Relaxed structures from a DFT study of a C dangling bond (backed by three Si) near the interface of Al2O3 on 4H-SiC(0001)

They can include metastable forms and reference structures, such as a clean host or a free molecule. Learned potentials proposed many of the starting structures, and made any amorphous part.

A periodic cell (Al100C150H7O162Si150, charge -1), relaxed in HSE06:
569
Lattice="10.6706 11.0892 0 -11.5242 11.0892 0 0.2194 0.2714 24.2736" pbc="T T T"
C -3.363 11.883 0.118
C 7.741 11.878 0.133
C -0.783 3.074 0.229
C -3.794 3.738 0.222
C 4.272 4.443 0.192
C -4.623 6.65 0.233
C 0.425 8.202 0.211
C -5.525 9.619 0.184
C 5.576 9.62 0.191
C -1.21 14.166 0.228
C -4.225 14.829 0.217
C 3.845 15.518 0.185
C -5.05 17.739 0.235
C -0.002 19.291 0.215
C 0.043 0.079 0.299
C -7.68 7.504 0.28
C 3.42 7.511 0.288
C -2.433 8.908 0.256
C -8.519 10.469 0.281
C 2.577 10.472 0.279
C -0.384 11.173 0.293
C -6.384 12.61 0.257
C 4.737 12.599 0.326
C -2.857 19.992 0.26
C 2.209 2.331 0.37
C 1.277 5.23 0.373
C -1.649 5.972 0.434
C 1.777 13.418 0.377
C 0.852 16.317 0.372
C -2.078 17.06 0.436
Si -5.113 11.401 0.748
Si -2.499 2.513 0.799
Si -6.369 6.185 0.773
Si 4.728 6.178 0.778
Si -4.221 8.404 0.795
Si 6.883 8.391 0.801
Si 6.049 11.346 0.812
Si -2.938 13.602 0.788
Si -5.949 14.291 0.806
Si 0.461 1.832 0.88
Si -3.378 5.444 0.91
Si 1.692 7.008 0.872
Si -7.187 9.206 0.9
Si 3.91 9.202 0.911
Si -10.225 9.896 0.893
Si 0.86 9.893 0.888
Si -2.121 10.682 0.851
Si 8.992 10.671 0.868
Si 0.018 12.923 0.886
Si 5.171 14.352 0.852
Si -3.81 16.521 0.91
Si 1.266 18.097 0.872
Si 2.63 4.046 0.999
Si -1.197 7.696 0.991
Si -7.985 12.172 0.952
Si 3.052 12.154 0.991
Si 2.197 15.137 1.006
Si -1.621 18.78 0.995
Si -0.401 4.733 1.059
Si -0.831 15.821 1.059
C -2.507 2.515 2.73
C -6.371 6.219 2.711
C 4.727 6.223 2.715
C -4.2 8.433 2.716
C 6.897 8.433 2.721
C -5.064 11.379 2.713
C 6.033 11.38 2.732
C -2.935 13.605 2.724
C -5.93 14.359 2.748
C 0.481 1.797 2.778
C 2.608 4.02 2.849
C -3.374 5.465 2.795
C 1.741 6.962 2.779
C -1.225 7.701 2.846
C -7.217 9.199 2.777
C 3.881 9.201 2.785
C -10.195 9.918 2.784
C 0.906 9.919 2.78
C -2.085 10.663 2.753
C 9.011 10.66 2.764
C -8.07 12.14 2.823
C 3.037 12.142 2.834
C 0.055 12.887 2.781
C 5.167 14.353 2.757
C -3.802 16.555 2.796
C 1.313 18.05 2.779
C -1.652 18.789 2.849
C -0.389 4.735 2.889
C 2.182 15.109 2.852
C -0.816 15.824 2.89
Si -1.234 1.297 3.394
Si -2.109 4.229 3.434
Si -5.088 4.992 3.39
Si 3.039 5.751 3.415
Si -2.948 7.201 3.406
Si -5.921 7.947 3.355
Si 5.177 7.94 3.362
Si -8.917 8.688 3.41
Si 2.178 8.685 3.412
Si -0.81 9.438 3.415
Si -3.798 10.165 3.366
Si 7.307 10.155 3.382
Si -6.761 10.915 3.398
Si 4.336 10.905 3.417
Si -9.77 11.643 3.413
Si 1.319 11.642 3.419
Si -1.669 12.387 3.39
Si -4.651 13.109 3.351
Si 6.458 13.111 3.368
Si -7.615 13.866 3.423
Si 3.477 13.874 3.437
Si -2.54 15.315 3.431
Si -5.518 16.072 3.385
Si 2.611 16.845 3.417
Si -3.374 18.284 3.409
Si -1.232 20.524 3.421
Si 0.905 3.503 3.458
Si 0.052 6.473 3.461
Si 0.474 14.594 3.462
Si -0.375 17.562 3.463
C -1.233 1.297 5.296
C 0.906 3.504 5.336
C -2.096 4.241 5.32
C 3.039 5.739 5.31
C 0.052 6.468 5.337
C -2.945 7.206 5.299
C -5.926 7.945 5.269
C 5.171 7.946 5.273
C -8.914 8.683 5.305
C 2.183 8.683 5.306
C -0.804 9.435 5.304
C -3.792 10.158 5.274
C 7.304 10.158 5.282
C -6.777 10.902 5.295
C 4.321 10.903 5.303
C -9.773 11.64 5.307
C 1.327 11.641 5.308
C -1.66 12.387 5.293
C -4.648 13.115 5.27
C 6.45 13.115 5.277
C -7.628 13.863 5.314
C 3.47 13.864 5.32
C 0.48 14.594 5.337
C -2.524 15.33 5.319
C -5.51 16.084 5.289
C 5.588 16.082 5.289
C 2.612 16.828 5.31
C -0.375 17.557 5.339
C -3.372 18.296 5.302
C -1.232 20.523 5.309
Si 0.476 1.778 5.934
Si 2.617 4.007 5.933
Si -0.382 4.738 5.942
Si -3.374 5.484 5.922
Si -6.351 6.229 5.922
Si 4.747 6.226 5.922
Si 1.76 6.96 5.943
Si -1.237 7.707 5.924
Si -4.224 8.441 5.912
Si 6.873 8.438 5.917
Si -7.203 9.179 5.915
Si 3.894 9.175 5.921
Si 0.903 9.914 5.929
Si -2.093 10.661 5.913
Si 9.007 10.661 5.918
Si -5.07 11.391 5.904
Si 6.028 11.39 5.914
Si -8.059 12.134 5.917
Si 3.037 12.134 5.925
Si 0.046 12.868 5.934
Si -2.954 13.606 5.921
Si 8.148 13.607 5.926
Si -5.917 14.355 5.911
Si 5.182 14.357 5.918
Si 2.188 15.099 5.937
Si -0.812 15.827 5.943
Si -3.803 16.571 5.921
Si 1.332 18.052 5.944
Si -1.664 18.796 5.927
Si 0.478 21.005 5.929
C 0.48 1.778 7.819
C 2.616 4.005 7.821
C -0.38 4.737 7.825
C -3.363 5.489 7.804
C 4.747 6.227 7.813
C 1.759 6.952 7.828
C -1.234 7.709 7.803
C -4.227 8.439 7.802
C 6.87 8.439 7.806
C -7.209 9.177 7.814
C 3.888 9.178 7.817
C 0.909 9.906 7.814
C -2.092 10.662 7.8
C 9.005 10.662 7.804
C -5.079 11.387 7.794
C 6.018 11.388 7.8
C -8.06 12.135 7.805
C 3.037 12.136 7.808
C 0.053 12.867 7.819
C -2.954 13.609 7.812
C 8.144 13.609 7.815
C -5.913 14.36 7.803
C 5.185 14.361 7.807
C 2.189 15.094 7.823
C -0.808 15.826 7.826
C -3.79 16.578 7.805
C 4.321 17.316 7.813
C 1.332 18.041 7.828
C -1.661 18.798 7.805
C 0.482 20.995 7.814
Si -0.814 3.004 8.433
Si -1.659 5.99 8.44
Si -4.639 6.714 8.45
Si 0.473 8.18 8.447
Si -2.522 8.935 8.433
Si 8.576 8.935 8.436
Si -8.487 10.416 8.447
Si 2.61 10.416 8.45
Si -0.376 11.134 8.43
Si -3.386 11.881 8.434
Si 7.713 11.881 8.438
Si -6.348 12.631 8.417
Si 4.75 12.632 8.422
Si -9.331 13.367 8.443
Si 1.765 13.368 8.445
Si -1.243 14.093 8.432
Si -7.196 15.587 8.435
Si 3.901 15.589 8.437
Si -2.087 17.078 8.442
Si 0.046 19.269 8.448
Si -0.801 22.223 8.432
Si 1.33 5.226 8.458
Si 3.464 7.452 8.452
Si -5.502 9.666 8.453
Si 5.595 9.665 8.457
Si -4.212 14.869 8.451
Si 6.886 14.87 8.453
Si 0.902 16.316 8.459
Si -5.066 17.801 8.451
Si 3.037 18.543 8.451
C -0.828 2.989 10.312
C -1.641 6.006 10.312
C -4.633 6.709 10.334
C 3.454 7.448 10.349
C 0.482 8.167 10.341
C -2.526 8.942 10.311
C 8.571 8.942 10.313
C -0.37 11.12 10.313
C -3.408 11.874 10.331
C 7.69 11.875 10.334
C -6.348 12.645 10.29
C 4.75 12.646 10.294
C -1.255 14.078 10.311
C -7.195 15.581 10.331
C 3.903 15.581 10.332
C -2.068 17.095 10.313
C -5.06 17.797 10.335
C 3.027 18.537 10.348
C 0.055 19.255 10.342
C -0.797 22.209 10.314
C 1.327 5.208 10.365
C -5.513 9.659 10.359
C 5.584 9.658 10.362
C -8.489 10.429 10.353
C 2.609 10.43 10.355
C -9.326 13.374 10.354
C 1.771 13.374 10.356
C -4.201 14.892 10.369
C 6.897 14.893 10.37
C 0.9 16.297 10.366
Si 0.474 1.765 10.894
Si 2.627 4.007 10.943
Si -0.412 4.729 10.937
Si 4.763 6.223 10.938
Si 0.906 9.885 10.947
Si -2.1 10.659 10.899
Si 8.998 10.66 10.902
Si 0.046 12.854 10.894
Si -2.97 13.595 10.893
Si 8.128 13.596 10.895
Si -5.9 14.358 10.915
Si 5.198 14.36 10.917
Si 2.201 15.097 10.945
Si -0.84 15.817 10.937
Si 4.336 17.314 10.938
Si 0.48 20.973 10.948
Si -3.312 5.55 11.03
Si 1.752 6.925 10.964
Si -1.242 7.728 10.954
Si -4.224 8.426 10.991
Si 6.873 8.425 10.993
Si -7.221 9.171 10.951
Si 3.876 9.17 10.953
Si -5.123 11.387 10.972
Si 5.975 11.387 10.975
Si -8.034 12.16 10.953
Si 3.063 12.16 10.956
Si -3.739 16.638 11.03
Si 1.325 18.014 10.964
Si -1.669 18.817 10.956
H 0.497 1.719 12.369
H 4.733 6.197 12.428
H 0.069 12.807 12.369
H 4.308 17.287 12.428
O -0.529 4.66 12.518
O -2.021 10.737 12.533
O 9.076 10.739 12.536
O -0.957 15.747 12.518
O 2.788 4.023 12.626
O 1.836 6.881 12.627
O -1.35 7.905 12.607
O -4.184 8.292 12.588
O 6.911 8.292 12.591
O -7.342 9.264 12.603
O 3.753 9.262 12.605
O 0.889 9.685 12.591
O -5.348 11.441 12.602
O 5.748 11.437 12.605
O -7.888 12.253 12.63
O 3.212 12.254 12.634
O -3.085 13.529 12.556
O 8.013 13.534 12.558
O -5.906 14.284 12.588
O 5.193 14.285 12.59
O 2.363 15.113 12.627
O 1.409 17.969 12.627
O -1.778 18.993 12.609
O 0.46 20.771 12.591
O -3.103 5.723 12.657
O -3.531 16.811 12.657
Al -2.984 7.431 13.547
Al -6.851 10.835 13.47
Al 4.245 10.834 13.472
Al -7.492 14 13.548
Al -3.413 18.519 13.549
Al 3.609 14.003 13.551
Al -1.729 4.09 13.663
Al 2.015 8.492 13.667
Al -0.934 9.438 13.681
Al -1.961 12.13 13.745
Al 9.14 12.131 13.746
Al -4.614 13.449 13.745
Al 6.486 13.455 13.749
Al -2.158 15.178 13.663
Al 1.584 19.582 13.669
Al -1.361 20.527 13.684
Al 2.557 5.417 13.934
Al 2.129 16.507 13.934
O -0.765 2.61 14.135
O -1.193 13.698 14.134
O -0.627 11.115 14.409
O 10.474 11.116 14.408
O -3.349 3.775 14.583
O -2.396 8.904 14.611
O -8.379 10.138 14.591
O 2.724 10.139 14.594
O -3.567 12.114 14.596
O 7.533 12.118 14.598
O -6.384 13.041 14.631
O 4.72 13.05 14.636
O -3.779 14.861 14.578
O -2.826 19.995 14.612
O 3.938 4.391 14.729
O 2.878 7.08 14.722
O 3.511 15.482 14.731
O 2.449 18.169 14.723
O 0.483 8.792 14.772
O 0.051 19.876 14.775
Al -10.014 11.035 14.881
Al 1.082 11.029 14.877
O -9.504 12.749 14.885
O 1.59 12.744 14.886
O 1.27 4.541 14.957
O 0.842 15.629 14.956
Al 0.708 2.79 15.062
O -1.319 5.21 15.053
O -5.949 10.467 15.13
O 5.148 10.48 15.139
Al 0.279 13.876 15.06
O -1.749 16.296 15.053
O -3.455 6.818 15.235
O -3.883 17.906 15.235
Al -3.124 5.138 15.721
Al -3.561 16.223 15.721
Al -4.415 11.183 15.776
Al 6.688 11.187 15.779
Al 0.149 5.48 15.983
Al -0.282 16.568 15.981
Al -7.278 9.616 16.059
Al 3.821 9.619 16.065
Al -2.942 8.383 16.218
Al -6.784 12.469 16.242
Al 4.321 12.465 16.244
Al -3.37 19.471 16.219
Al -7.08 15.477 16.418
Al 4.018 15.476 16.42
Al 2.837 7.162 16.481
Al 2.409 18.251 16.481
O -0.135 2.392 16.642
O 0.97 6.895 16.606
Al 0.374 8.622 16.601
O -10.516 10.681 16.63
O 0.582 10.672 16.628
O -0.564 13.478 16.64
O 0.543 17.979 16.611
Al -0.053 19.709 16.605
O -6.573 8.006 16.826
O 4.526 8.009 16.826
O -8.792 8.882 16.837
O 2.308 8.883 16.842
O -5.292 15.458 16.753
O 5.804 15.459 16.764
O -3.732 10.01 16.889
O 7.368 10.016 16.894
O -5.124 12.474 16.884
O 5.982 12.478 16.894
O -7.627 11.12 17.013
O 3.473 11.122 17.024
O -7.475 13.86 17.139
O 3.623 13.858 17.137
O -1.389 8.462 17.151
O -1.819 19.548 17.153
O -2.201 5.069 17.319
O 3.251 5.533 17.263
O -2.629 16.162 17.316
O 2.824 16.62 17.263
Al 0.243 0.955 17.588
O 0.357 4.706 17.64
Al -0.188 12.036 17.576
O -0.074 15.79 17.637
O -3.808 7.445 17.709
Al -4.675 14.031 17.702
Al 6.431 14.038 17.708
O -4.236 18.538 17.709
Al -1.043 3.568 17.765
Al -1.483 14.657 17.757
Al -9.171 10.441 17.852
Al 1.923 10.436 17.859
O -2.99 13.721 18.09
O 8.115 13.726 18.111
Al -5.471 7.78 18.207
Al 5.627 7.783 18.207
Al 1.89 5.157 18.427
Al -2.459 6.478 18.364
O -9.665 12.179 18.391
O 1.425 12.178 18.384
Al 1.457 16.251 18.42
Al -2.886 17.57 18.362
O -1.432 11.22 18.546
O 9.658 11.221 18.544
O 0.587 9.059 18.628
Al -8.234 13.197 18.592
Al 2.854 13.195 18.582
O 0.156 20.148 18.623
Al -3.966 10.305 18.679
Al 7.131 10.313 18.683
O -5.546 9.477 18.891
O 5.551 9.484 18.888
Al -1.194 9.07 18.982
Al -1.623 20.16 18.985
O -0.431 2.594 19.233
O 2.381 3.548 19.209
O -0.885 13.698 19.233
O 1.949 14.636 19.207
O -8.386 9.974 19.332
O 2.709 9.98 19.343
O -1.277 7.236 19.419
Al -2.379 12.541 19.403
Al 8.733 12.543 19.41
O -5.37 14.557 19.353
O 5.737 14.552 19.37
O -1.708 18.328 19.424
O -5.739 6.463 19.524
O 5.358 6.464 19.519
O -4.135 11.888 19.526
O 6.953 11.9 19.548
O -6.908 12.267 19.474
O 4.179 12.273 19.486
O -2.901 9.296 19.612
O 8.191 9.302 19.616
O 1.704 6.425 19.689
Al -6.784 10.461 19.681
Al 4.313 10.463 19.681
O 1.267 17.514 19.684
O -2.967 5.515 19.768
Al 1.784 8.415 19.848
O -3.396 16.603 19.763
Al 1.356 19.507 19.841
Al -4.624 5.122 19.957
Al -5.053 16.209 19.951
Al 1.034 2.822 20.147
Al 0.582 13.926 20.127
Al 5.49 13.142 20.467
Al -5.634 13.17 20.48
O -7.728 8.117 20.622
O 3.377 8.119 20.627
Al -1.665 6.296 20.93
Al -2.1 17.379 20.93
O -0.89 9.697 20.966
O -1.32 20.792 20.963
Al -6.672 6.892 21.08
Al 4.426 6.88 21.077
O -9.976 12.45 21.083
O 1.089 12.457 21.054
O 0.676 4.177 21.2
O -1.912 12.242 21.206
O 9.2 12.25 21.205
O 0.249 15.268 21.201
Al 1.518 5.801 21.44
Al -2.587 9.196 21.416
Al 8.516 9.187 21.418
O -6.607 10.319 21.443
O 4.511 10.32 21.443
Al 1.076 16.901 21.434
O 1.371 9.096 21.527
Al -0.381 11.353 21.507
Al 10.748 11.353 21.505
O 0.933 20.172 21.519
O 3.427 5.463 21.624
O 3.991 13.639 21.617
O -7.117 13.677 21.559
O 2.996 16.553 21.61
O -0.071 6.849 21.73
O -2.818 7.404 21.714
O -4.3 13.45 21.747
O -0.505 17.932 21.737
O -3.252 18.488 21.709
O -4.65 5.151 21.79
O 6.783 13.429 21.796
O -5.083 16.24 21.784
O -5.373 7.883 21.865
O 5.726 7.875 21.865
O -1.85 4.7 22.02
O -3.841 10.366 21.961
O 7.267 10.361 21.975
O -2.283 15.791 22.018
Al -8.084 9.322 22.06
Al 3.028 9.325 22.054
Al 2.551 12.528 22.143
Al -8.461 12.533 22.18
Al -3.292 12.046 22.382
Al 7.843 12.031 22.389
Al -3.438 3.962 22.529
Al -0.011 8.53 22.531
Al -5.357 9.613 22.501
Al 5.751 9.592 22.5
Al -3.877 15.042 22.529
Al -0.44 19.617 22.538
Al -4.213 6.795 22.579
Al -7.55 15.131 22.647
Al 3.512 15.151 22.63
Al -4.641 17.871 22.581
Al -0.257 4.216 22.746
Al -0.694 15.311 22.745
O -7.584 8.029 23.138
O -1.744 9.149 23.131
O -8.375 10.93 23.053
O 2.765 10.961 23.052
O -2.177 20.214 23.135
O 2.604 2.829 23.186
O 1.212 5.272 23.234
O 3.532 8.058 23.15
O -11.194 11.395 23.162
O -0.024 11.436 23.154
O 2.182 13.903 23.196
O 0.797 16.353 23.232
H 4.931 12.865 23.506
H -1.378 6.289 23.62
H -1.807 17.378 23.622
